Relaxed surfaces of La5Ge3 (P63/mcm)

Miller indices refer to the conventional cell with roughly a = 9.0 Å, c = 7.0 Å. A slab's termination, or an adsorbate's site, needn't be the most stable one. Unless it was free, the lattice is the bulk crystal's, which may come from another functional.

A (0001) slab (12 Ge and 20 La atoms, net moment 5.6 μB), relaxed in r2SCAN with the first 14 atoms held:
32
Lattice="9.0283 0 0 -4.5141 7.8187 0 0 0 29.5502" pbc="T T F"
Ge 3.529 0 13.036
La 6.77 0 13.036
La 1.129 1.956 13.036
Ge -1.764 3.056 13.036
Ge 2.75 4.763 13.036
La -3.385 5.863 13.036
La 4.514 2.606 14.775
La 0 5.212 14.775
La 2.259 0 16.514
Ge 5.5 0 16.514
La -1.129 1.956 16.514
Ge 1.764 3.056 16.514
Ge -2.75 4.763 16.514
La 3.385 5.863 16.514
La 4.514 2.606 8.006
Ge 5.506 0.231 9.604
Ge 1.961 2.935 9.604
Ge 6.075 4.653 9.604
La -1.05 2.108 9.766
La 3.214 5.856 9.766
La -2.164 7.674 9.766
La 0 5.212 11.167
La 4.514 2.606 11.478
La 0 5.212 18.072
La 4.514 2.606 18.383
La 6.678 0.145 19.784
La 1.301 1.963 19.784
La 5.564 5.711 19.784
Ge -1.561 3.166 19.946
Ge 2.553 4.884 19.946
Ge -0.992 7.588 19.946
La 0 5.212 21.544

A (10-12) slab (24 Ge and 40 La atoms, net moment 11.2 μB), relaxed in r2SCAN with the first 28 atoms held:
64
Lattice="9.0283 0 0 0 17.1144 0 0 0 27.6561" pbc="T T F"
La 1.129 6.734 11.444
La 3.385 15.291 11.444
La 4.514 1.858 11.71
La 0 10.416 11.71
Ge 3.529 4.946 12.239
La 6.77 4.946 12.239
Ge 0.985 13.504 12.239
La 6.773 13.504 12.239
La 4.514 8.034 12.769
La 0 16.591 12.769
La 1.129 3.159 13.034
La 3.385 11.716 13.034
Ge 7.264 2.154 13.481
Ge 6.278 10.711 13.481
Ge 2.75 0.595 14.175
Ge 1.764 9.152 14.175
La 7.899 8.147 14.622
La 5.643 16.704 14.622
La 4.514 3.272 14.887
La 0 11.829 14.887
La 2.259 6.36 15.417
Ge 5.5 6.36 15.417
La 2.255 14.917 15.417
Ge 8.043 14.917 15.417
La 0 0.89 15.946
La 4.514 9.447 15.946
La 7.899 4.572 16.212
La 5.643 13.129 16.212
Ge 1.482 6.282 8.267
Ge 3.032 14.839 8.267
La 4.27 0.423 8.414
La 0.244 8.98 8.414
La 7.718 5.466 8.542
La 5.825 14.023 8.542
Ge 5.458 3.476 9.175
Ge 8.084 12.033 9.175
La 4.321 6.645 9.304
La 0.193 15.202 9.304
La 2.336 3.653 9.352
La 2.178 12.21 9.352
La 7.839 1.776 10.139
La 5.704 10.333 10.139
Ge 1.758 0.787 10.347
Ge 2.756 9.344 10.347
Ge 7.248 7.708 10.679
Ge 6.294 16.266 10.679
Ge 1.78 3.598 16.977
Ge 2.734 12.155 16.977
Ge 6.272 1.962 17.31
Ge 7.27 10.519 17.31
La 3.325 0.973 17.517
La 1.189 9.53 17.517
La 6.692 7.653 18.304
La 6.85 16.21 18.304
La 4.707 4.661 18.352
La 8.835 13.218 18.352
Ge 3.57 7.83 18.481
Ge 0.944 16.387 18.481
La 1.311 5.84 19.114
La 3.204 14.397 19.114
La 8.785 2.325 19.242
La 4.758 10.883 19.242
Ge 7.546 5.024 19.389
Ge 5.996 13.581 19.389

A (10-10) slab (12 Ge and 20 La atoms, net moment 6.9 μB), relaxed in r2SCAN with the first 12 atoms held:
32
Lattice="6.9551 0 0 0 9.0283 0 0 0 29.3213" pbc="T T F"
La 5.216 3.385 11.726
La 1.739 5.643 11.726
Ge 5.216 0.985 13.683
La 1.739 2.255 13.683
La 5.216 6.773 13.683
Ge 1.739 8.043 13.683
La 5.216 3.385 15.639
La 1.739 5.643 15.639
La 0 0 16.289
La 3.478 0 16.289
Ge 1.739 2.75 16.739
Ge 5.216 6.278 16.739
La 1.739 1.207 7.977
La 5.216 7.821 7.977
La 0 4.514 8.56
La 3.478 4.514 8.56
Ge 5.216 1.707 8.789
Ge 1.739 7.321 8.789
Ge 1.739 2.757 10.623
Ge 5.216 6.271 10.623
La 0 0 11.061
La 3.478 0 11.061
Ge 5.216 1.804 18.714
Ge 1.739 7.224 18.714
La 0 4.514 18.823
La 3.478 4.514 18.823
La 1.739 1.16 19.439
La 5.216 7.869 19.439
Ge 1.739 3.373 21.347
Ge 5.216 5.656 21.347
La 5.216 2.8 21.684
La 1.739 6.228 21.684

A (22-41) slab (30 Ge and 50 La atoms, net moment 12.7 μB), relaxed in r2SCAN with the first 30 atoms held:
80
Lattice="15.6374 0 0 7.8187 14.6243 0 0 0 26.3062" pbc="T T F"
Ge 7.819 7.965 11.441
La 5.863 0.609 11.576
La 9.775 0.609 11.576
La 7.819 4.265 11.575
Ge 4.763 4.113 12.046
Ge 10.875 4.113 12.046
La 10.425 13.231 12.114
La 20.85 13.231 12.114
Ge 12.581 7.725 12.182
Ge 18.693 7.725 12.182
La 15.637 7.572 12.652
La 13.681 11.228 12.651
La 17.594 11.228 12.651
Ge 15.637 3.872 12.787
La 2.606 1.914 13.187
La 13.031 1.914 13.187
Ge 7.819 14.581 13.588
La 5.863 7.225 13.723
La 9.775 7.225 13.723
La 7.819 10.881 13.722
Ge 10.875 10.728 14.192
Ge 20.4 10.728 14.192
La 13.031 5.222 14.261
La 18.244 5.222 14.261
Ge 12.581 14.34 14.329
Ge 18.693 14.34 14.329
La 5.863 3.22 14.798
La 9.775 3.22 14.798
La 15.637 14.188 14.799
Ge 15.637 10.488 14.933
La 7.819 8.382 8.165
La 10.055 12.007 8.24
La 21.22 12.007 8.24
La 12.7 14.418 8.179
La 18.574 14.418 8.179
Ge 4.911 9.129 8.262
Ge 10.727 9.129 8.262
Ge 7.819 5.3 8.728
Ge 7.819 0.765 8.992
La 5.636 3.098 9.044
La 10.002 3.098 9.044
La 13.453 9.005 9.41
La 17.822 9.005 9.41
La 15.637 12.319 9.584
Ge 3.047 1.268 10.045
Ge 12.591 1.268 10.045
La 5.149 6.523 9.979
La 10.489 6.523 9.979
Ge 12.547 12.056 9.999
Ge 18.727 12.056 9.999
La 15.637 0.753 10.399
Ge 7.819 12.062 10.435
La 13.603 4.393 10.457
La 17.672 4.393 10.457
La 5.473 9.899 11.167
La 10.164 9.899 11.167
La 13.303 8.498 15.2
La 17.972 8.498 15.2
La 15.637 2.994 15.923
La 9.864 14.025 15.894
La 21.411 14.025 15.894
Ge 15.637 6.361 16.066
Ge 3.008 2.574 16.264
Ge 12.629 2.574 16.264
Ge 4.903 6.3 16.308
Ge 10.735 6.3 16.308
La 13.047 11.847 16.449
La 18.228 11.847 16.449
Ge 7.819 2.456 16.96
La 7.819 5.641 17.015
La 5.629 9.278 16.967
La 10.009 9.278 16.967
La 5.388 0.787 17.466
La 10.249 0.787 17.466
Ge 15.637 13.133 17.636
La 13.131 6.076 17.967
La 18.144 6.076 17.967
Ge 12.732 9.089 18.117
Ge 18.543 9.089 18.117
La 15.637 9.834 18.149

A (11-20) slab (18 Ge and 30 La atoms, net moment 12.4 μB), relaxed in r2SCAN with the first 20 atoms held:
48
Lattice="6.9551 0 0 0 15.6374 0 0 0 29.1824" pbc="T T F"
La 0 2.606 12.334
La 3.478 2.606 12.334
La 0 13.031 12.334
La 3.478 13.031 12.334
Ge 1.739 0 13.32
La 5.216 5.863 13.463
La 5.216 9.775 13.463
Ge 1.739 4.763 14.098
Ge 1.739 10.875 14.098
La 5.216 0 14.59
La 1.739 7.819 14.593
Ge 5.216 3.056 15.084
Ge 5.216 12.581 15.084
La 1.739 1.956 15.719
La 1.739 13.681 15.719
Ge 5.216 7.819 15.863
La 0 5.212 16.848
La 3.478 5.212 16.848
La 0 10.425 16.848
La 3.478 10.425 16.848
La 3.25 4.935 8.277
La 3.25 10.703 8.277
La 5.751 2.323 8.926
Ge 2.362 7.819 8.936
La 5.751 13.314 8.926
Ge 1.665 2.931 9.695
Ge 1.665 12.706 9.695
La 5.269 7.819 9.901
La 2.032 0 10.084
Ge 5.193 4.79 10.613
Ge 5.193 10.847 10.613
Ge 5.262 0 10.985
La 1.488 5.795 11.095
La 1.488 9.843 11.095
La 4.965 2.024 18.088
La 4.965 13.613 18.088
Ge 1.785 7.819 18.197
Ge 1.716 3.028 18.57
Ge 1.716 12.609 18.57
La 5.51 7.819 19.099
La 1.791 0 19.282
Ge 5.142 4.887 19.488
Ge 5.142 10.75 19.488
Ge 5.84 0 20.246
La 2.274 5.496 20.257
La 2.274 10.142 20.257
La 6.728 2.884 20.906
La 6.728 12.753 20.906

A (21-32) slab (30 Ge and 50 La atoms, net moment 20 μB), relaxed in r2SCAN with the first 32 atoms held:
80
Lattice="11.3966 0 0 2.9075 19.13 0 0 0 27.3911" pbc="T T F"
Ge 1.79 8.481 11.832
La 5.03 9.021 11.819
La 6.484 18.586 11.819
Ge 4.749 12.292 11.935
La 7.319 0.384 12.007
La 6.65 14.734 12.005
Ge 8.269 8.827 12.324
La 4.302 3.173 12.569
La 10.003 3.174 12.57
Ge 8.942 16.651 12.815
La 6.986 5.963 13.132
La 10.562 10.743 13.134
Ge 12.462 13.186 13.204
La 10.728 6.891 13.32
La 12.182 16.456 13.32
Ge 4.025 16.997 13.307
Ge 9.611 0.503 14.084
La 1.454 1.043 14.071
La 2.908 10.608 14.071
Ge 1.173 4.314 14.187
La 3.074 6.756 14.257
La 6.65 11.536 14.259
Ge 4.693 0.849 14.576
La 3.633 14.325 14.821
La 9.334 14.326 14.822
Ge 5.366 8.672 15.067
La 6.986 2.765 15.386
La 6.317 17.115 15.384
Ge 8.886 5.208 15.456
La 8.606 8.478 15.572
Ge 11.845 9.019 15.559
La 10.06 18.043 15.572
Ge 1.372 5.718 8.242
La 2.568 0.127 8.497
La 11.112 3.37 8.733
La 3.596 3.613 8.707
La 3.39 7.819 8.753
La 5.283 13.121 8.811
Ge 5.458 10.032 8.948
Ge 8.036 14.041 9.306
La 8.824 17.008 9.436
La 7.367 7.47 9.557
La 11.047 8.009 9.588
Ge 5.516 16.463 9.619
Ge 5.249 1.105 9.709
La 7.161 3.603 9.968
La 8.007 11.162 10.29
Ge 11.795 16.808 10.306
La 2.223 11.207 10.394
Ge 9.598 5.438 10.586
Ge 4.946 5.774 10.691
Ge 1.64 2.116 10.838
La 10.541 14.047 10.923
La 3.035 15.122 10.893
La 13.97 18.831 10.895
La 1.748 5.338 11.251
La 11.888 12.161 16.14
La 10.601 2.377 16.498
La 3.094 3.452 16.468
La 13.97 17.799 16.497
Ge 11.995 15.383 16.553
Ge 8.69 11.725 16.7
Ge 4.037 12.062 16.805
La 11.413 6.292 16.997
Ge 1.841 0.692 17.085
La 5.629 6.338 17.101
La 6.474 13.896 17.423
Ge 8.387 16.394 17.682
Ge 8.119 1.037 17.773
La 2.589 9.491 17.803
La 6.269 10.03 17.834
La 4.812 0.492 17.955
Ge 5.599 3.459 18.085
Ge 8.178 7.467 18.443
La 8.353 4.379 18.58
La 10.245 9.681 18.638
La 10.039 13.887 18.684
La 2.524 14.13 18.658
La 11.067 17.372 18.894
Ge 12.264 11.781 19.149

A (20-21) slab (24 Ge and 40 La atoms, net moment 15.8 μB), relaxed in r2SCAN with the first 20 atoms held:
64
Lattice="9.0283 0 0 4.5141 15.957 0 0 0 29.0555" pbc="T T F"
La 9.028 3.509 12.256
Ge 6.278 5.245 12.716
Ge 7.264 9.113 12.932
La 4.514 10.849 13.392
La 2.255 0.716 13.676
Ge 8.043 0.716 13.676
La 3.385 4.706 13.675
La 7.899 12.683 13.677
La 9.028 6.54 13.96
Ge 2.75 8.277 14.42
Ge 10.793 12.144 14.636
La 4.514 13.88 15.096
La 6.773 3.748 15.38
Ge 10.014 3.748 15.38
La 5.643 7.738 15.378
La 10.158 15.715 15.381
La 9.028 9.572 15.664
Ge 6.278 11.308 16.124
Ge 7.264 15.176 16.34
La 9.028 0.955 16.8
La 5.079 1.346 8.314
Ge 2.099 0.494 8.495
La 1.111 3.387 8.532
La 2.644 8.106 8.728
La 10.066 11.935 8.843
Ge 5.462 7.629 8.993
La 4.665 13.332 9.058
Ge 10.945 14.743 9.2
Ge 7.276 3.191 9.598
La 4.463 4.746 9.868
La 6.511 10.295 10.138
La 7.887 6.427 10.201
Ge 3.409 10.736 10.294
La 8.782 0.462 10.517
La 7.996 14.632 10.502
Ge 2.79 1.887 10.652
Ge 1.812 6.159 11.074
La 4.542 7.689 11.899
La 10.123 9.697 12.017
Ge 5.466 13.699 12.014
La 5.608 1.863 12.094
La 11.313 13.722 12.094
La 3.42 2.601 16.961
La 2.229 6.699 16.961
Ge 8.076 6.721 17.041
La 3.419 10.723 17.039
La 9 12.732 17.157
Ge 11.731 14.262 17.981
Ge 6.238 2.577 18.403
La 9.275 4.002 18.538
La 5.546 5.789 18.553
Ge 10.133 9.685 18.761
La 7.032 10.126 18.918
La 5.656 13.994 18.855
La 9.079 15.675 19.187
Ge 1.752 1.273 19.457
Ge 2.597 5.678 19.855
La 8.878 7.088 19.998
Ge 8.081 12.791 20.062
La 3.477 8.486 20.212
La 10.898 12.315 20.327
La 7.917 1.076 20.523
Ge 6.93 3.969 20.561
La 3.949 3.117 20.741
